Relaxed surfaces of ZrCa2O4 (Pbam)

Miller indices refer to the conventional cell with roughly a = 5.7 Å, b = 9.9 Å, c = 3.3 Å. A slab's termination, or an adsorbate's site, needn't be the most stable one. Unless it was free, the lattice is the bulk crystal's, which may come from another functional.

A (111) slab with CO added as an adsorbate (CCa12O25Zr6), relaxed in RPBE with the first 23 atoms held:
44
Lattice="6.6916 0 0 1.6553 10.5015 0 0 0 22.4036" pbc="T T F"
O 1.683 2.914 6.303
O 4.585 4.364 6.553
Ca 2.859 8.189 6.657
O 2.004 10.246 6.73
Ca 6.144 2.734 6.787
O 7.316 7.791 6.971
O 4.397 1.142 7.304
Zr 2.709 4.301 7.274
Zr 6.855 9.778 7.425
Ca 5.592 6.246 7.465
Ca 2.091 0.965 7.6
O 4.776 9.017 7.782
O 3.155 6.306 7.932
O 7.312 4.823 8.201
O 6.815 1.965 8.966
O 2.901 3.428 9.104
Ca 1.281 7.007 9.271
O 7.037 9.597 9.433
Ca 4.528 1.827 9.627
O 5.699 6.937 9.832
Zr 0.863 3.663 9.952
Zr 5.036 8.914 9.952
O 2.718 0.39 10.071
Ca 3.907 5.451 10.256
Ca 0.449 0.288 10.623
O 3.012 8.348 10.561
O 5.547 3.87 10.785
O 1.608 5.376 10.933
O 1.147 2.523 11.711
O 5.344 8.71 12.034
O 5.345 0.981 12.061
Ca 6.37 6.393 12.254
Ca 2.943 1.236 12.498
Zr 5.782 3.029 12.639
O 4.018 6.11 12.553
Zr 3.266 7.909 12.574
Ca 2.265 4.584 13.126
O 1.38 7.659 13.182
O 3.895 3.076 13.272
Ca 6.94 9.605 13.443
O 2.872 10.291 13.405
O 6.752 4.461 13.582
C 3.837 9.599 14.055
O 4.819 10.275 14.528

A (111) slab with CO added as an adsorbate (CCa12O25Zr6), relaxed in RPBE with the first 23 atoms held:
44
Lattice="6.6916 0 0 1.6553 10.5015 0 0 0 22.4036" pbc="T T F"
O 1.683 2.914 6.303
O 4.585 4.364 6.553
Ca 2.859 8.189 6.657
O 2.004 10.246 6.73
Ca 6.144 2.734 6.787
O 7.316 7.791 6.971
O 4.397 1.142 7.304
Zr 2.709 4.301 7.274
Zr 6.855 9.778 7.425
Ca 5.592 6.246 7.465
Ca 2.091 0.965 7.6
O 4.776 9.017 7.782
O 3.155 6.306 7.932
O 7.312 4.823 8.201
O 6.815 1.965 8.966
O 2.901 3.428 9.104
Ca 1.281 7.007 9.271
O 7.037 9.597 9.433
Ca 4.528 1.827 9.627
O 5.699 6.937 9.832
Zr 0.863 3.663 9.952
Zr 5.036 8.914 9.952
O 2.718 0.39 10.071
Ca 3.925 5.484 10.293
O 3.018 8.211 10.438
Ca 0.399 0.225 10.579
O 5.6 3.877 10.918
O 1.647 5.336 10.94
O 5.249 1.101 11.784
O 1.215 2.532 11.809
O 5.228 8.869 12.11
Ca 2.837 0.832 12.419
Ca 6.301 6.409 12.358
Zr 3.14 8.06 12.459
O 3.987 6.187 12.614
Zr 6.081 2.905 12.699
O 2.669 10.051 12.794
Ca 2.323 4.63 13.146
O 1.328 7.652 13.198
Ca 7.203 9.841 13.417
O 6.828 4.5 13.579
O 3.899 2.831 13.753
C 4.301 1.667 14.313
O 5.579 1.642 14.578

A (111) slab with CO added as an adsorbate (CCa12O25Zr6), relaxed in RPBE with the first 23 atoms held:
44
Lattice="6.6916 0 0 1.6553 10.5015 0 0 0 22.4036" pbc="T T F"
O 1.683 2.914 6.303
O 4.585 4.364 6.553
Ca 2.859 8.189 6.657
O 2.004 10.246 6.73
Ca 6.144 2.734 6.787
O 7.316 7.791 6.971
O 4.397 1.142 7.304
Zr 2.709 4.301 7.274
Zr 6.855 9.778 7.425
Ca 5.592 6.246 7.465
Ca 2.091 0.965 7.6
O 4.776 9.017 7.782
O 3.155 6.306 7.932
O 7.312 4.823 8.201
O 6.815 1.965 8.966
O 2.901 3.428 9.104
Ca 1.281 7.007 9.271
O 7.037 9.597 9.433
Ca 4.528 1.827 9.627
O 5.699 6.937 9.832
Zr 0.863 3.663 9.952
Zr 5.036 8.914 9.952
O 2.718 0.39 10.071
Ca 3.89 5.506 10.277
O 3.033 8.229 10.472
Ca 0.441 0.312 10.632
O 5.514 3.899 10.805
O 1.603 5.36 10.938
O 1.113 2.509 11.708
O 5.266 1.026 11.951
O 5.292 8.814 12.117
Ca 6.327 6.366 12.309
Ca 2.833 1.063 12.432
Zr 3.21 8.05 12.481
Zr 5.713 3.021 12.627
O 4.019 6.183 12.603
O 2.759 10.038 12.937
Ca 2.274 4.574 13.108
O 1.372 7.587 13.18
Ca 7.206 9.653 13.266
O 3.841 2.943 13.378
O 6.738 4.404 13.607
C 4.632 0.42 15.788
O 4.349 0.913 16.772

A (111) slab with CO added as an adsorbate (CCa12O25Zr6), relaxed in RPBE with the first 23 atoms held:
44
Lattice="6.6916 0 0 1.6553 10.5015 0 0 0 22.4036" pbc="T T F"
O 1.683 2.914 6.303
O 4.585 4.364 6.553
Ca 2.859 8.189 6.657
O 2.004 10.246 6.73
Ca 6.144 2.734 6.787
O 7.316 7.791 6.971
O 4.397 1.142 7.304
Zr 2.709 4.301 7.274
Zr 6.855 9.778 7.425
Ca 5.592 6.246 7.465
Ca 2.091 0.965 7.6
O 4.776 9.017 7.782
O 3.155 6.306 7.932
O 7.312 4.823 8.201
O 6.815 1.965 8.966
O 2.901 3.428 9.104
Ca 1.281 7.007 9.271
O 7.037 9.597 9.433
Ca 4.528 1.827 9.627
O 5.699 6.937 9.832
Zr 0.863 3.663 9.952
Zr 5.036 8.914 9.952
O 2.718 0.39 10.071
Ca 3.888 5.449 10.31
O 3.036 8.242 10.469
Ca 0.449 0.287 10.598
O 5.563 3.91 10.818
O 1.62 5.356 10.969
O 1.037 2.437 11.67
O 5.204 0.971 11.957
O 5.319 8.799 12.113
Ca 6.355 6.413 12.204
Ca 2.737 1.129 12.472
Zr 3.236 8.079 12.474
Zr 5.691 2.84 12.612
O 4.079 6.231 12.643
O 2.733 10.038 12.91
O 3.822 3.021 13.207
O 1.407 7.568 13.179
Ca 7.218 9.615 13.299
Ca 2.452 4.785 13.351
O 6.744 4.605 13.659
C 6.981 3.477 14.429
O 1.236 3.517 15.238

A (111) slab with CO added as an adsorbate (CCa12O25Zr6), relaxed in RPBE with the first 23 atoms held:
44
Lattice="6.6916 0 0 1.6553 10.5015 0 0 0 22.4036" pbc="T T F"
O 1.683 2.914 6.303
O 4.585 4.364 6.553
Ca 2.859 8.189 6.657
O 2.004 10.246 6.73
Ca 6.144 2.734 6.787
O 7.316 7.791 6.971
O 4.397 1.142 7.304
Zr 2.709 4.301 7.274
Zr 6.855 9.778 7.425
Ca 5.592 6.246 7.465
Ca 2.091 0.965 7.6
O 4.776 9.017 7.782
O 3.155 6.306 7.932
O 7.312 4.823 8.201
O 6.815 1.965 8.966
O 2.901 3.428 9.104
Ca 1.281 7.007 9.271
O 7.037 9.597 9.433
Ca 4.528 1.827 9.627
O 5.699 6.937 9.832
Zr 0.863 3.663 9.952
Zr 5.036 8.914 9.952
O 2.718 0.39 10.071
Ca 3.898 5.443 10.259
O 3.023 8.238 10.47
Ca 0.441 0.34 10.639
O 5.546 3.887 10.794
O 1.614 5.371 10.933
O 1.124 2.502 11.694
O 5.269 1.004 11.99
O 5.231 8.782 12.146
Ca 6.341 6.358 12.28
Zr 3.218 7.963 12.447
Ca 2.899 1.186 12.498
Zr 5.759 3.017 12.645
O 4.002 6.164 12.564
O 2.717 10.078 12.948
Ca 2.263 4.601 13.151
O 1.373 7.608 13.154
O 3.874 3.068 13.264
Ca 7.091 9.626 13.377
O 6.735 4.467 13.565
C 1.232 0.318 14.234
O 0.227 0.252 14.958

A (111) slab with H2O added as an adsorbate (Ca12H2O25Zr6), relaxed in RPBE with the first 23 atoms held:
45
Lattice="6.6916 0 0 1.6553 10.5015 0 0 0 22.4036" pbc="T T F"
O 1.683 2.914 6.303
O 4.585 4.364 6.553
Ca 2.859 8.189 6.657
O 2.004 10.246 6.73
Ca 6.144 2.734 6.787
O 7.316 7.791 6.971
O 4.397 1.142 7.304
Zr 2.709 4.301 7.274
Zr 6.855 9.778 7.425
Ca 5.592 6.246 7.465
Ca 2.091 0.965 7.6
O 4.776 9.017 7.782
O 3.155 6.306 7.932
O 7.312 4.823 8.201
O 6.815 1.965 8.966
O 2.901 3.428 9.104
Ca 1.281 7.007 9.271
O 7.037 9.597 9.433
Ca 4.528 1.827 9.627
O 5.699 6.937 9.832
Zr 0.863 3.663 9.952
Zr 5.036 8.914 9.952
O 2.718 0.39 10.071
Ca 3.941 5.408 10.285
O 3.015 8.292 10.506
Ca 0.44 0.321 10.561
O 5.599 3.874 10.856
O 1.641 5.37 10.941
O 1.181 2.49 11.703
O 5.269 0.981 11.78
O 5.234 8.844 12.134
Ca 2.934 1.153 12.332
Ca 6.362 6.304 12.308
Zr 3.229 8.014 12.489
O 3.997 6.21 12.616
Zr 5.828 2.875 12.785
Ca 2.292 4.522 13.085
O 1.353 7.726 13.137
O 2.924 10.139 13.125
O 3.89 2.984 13.266
Ca 7.072 9.742 13.276
O 6.773 4.436 13.599
H 0.829 0.244 13.781
O 6.215 1.238 14.394
H 6.312 1.571 15.298

A (111) slab with H2O added as an adsorbate (Ca12H2O25Zr6), relaxed in RPBE with the first 23 atoms held:
45
Lattice="6.6916 0 0 1.6553 10.5015 0 0 0 22.4036" pbc="T T F"
O 1.683 2.914 6.303
O 4.585 4.364 6.553
Ca 2.859 8.189 6.657
O 2.004 10.246 6.73
Ca 6.144 2.734 6.787
O 7.316 7.791 6.971
O 4.397 1.142 7.304
Zr 2.709 4.301 7.274
Zr 6.855 9.778 7.425
Ca 5.592 6.246 7.465
Ca 2.091 0.965 7.6
O 4.776 9.017 7.782
O 3.155 6.306 7.932
O 7.312 4.823 8.201
O 6.815 1.965 8.966
O 2.901 3.428 9.104
Ca 1.281 7.007 9.271
O 7.037 9.597 9.433
Ca 4.528 1.827 9.627
O 5.699 6.937 9.832
Zr 0.863 3.663 9.952
Zr 5.036 8.914 9.952
O 2.718 0.39 10.071
Ca 3.888 5.498 10.276
O 3.036 8.22 10.484
Ca 0.438 0.318 10.65
O 5.517 3.901 10.794
O 1.596 5.372 10.939
O 1.099 2.508 11.704
O 5.252 1.031 11.995
O 5.308 8.788 12.12
Ca 6.334 6.366 12.281
Ca 2.821 1.099 12.449
Zr 3.247 8.051 12.483
Zr 5.699 3.04 12.632
O 4.04 6.179 12.584
O 2.754 10.027 12.904
Ca 2.27 4.624 13.123
O 3.821 2.991 13.343
O 1.426 7.518 13.272
Ca 7.214 9.667 13.312
O 6.727 4.429 13.602
H 7.551 7.848 14.875
O 7.141 8.512 15.519
H 6.525 8.018 16.079
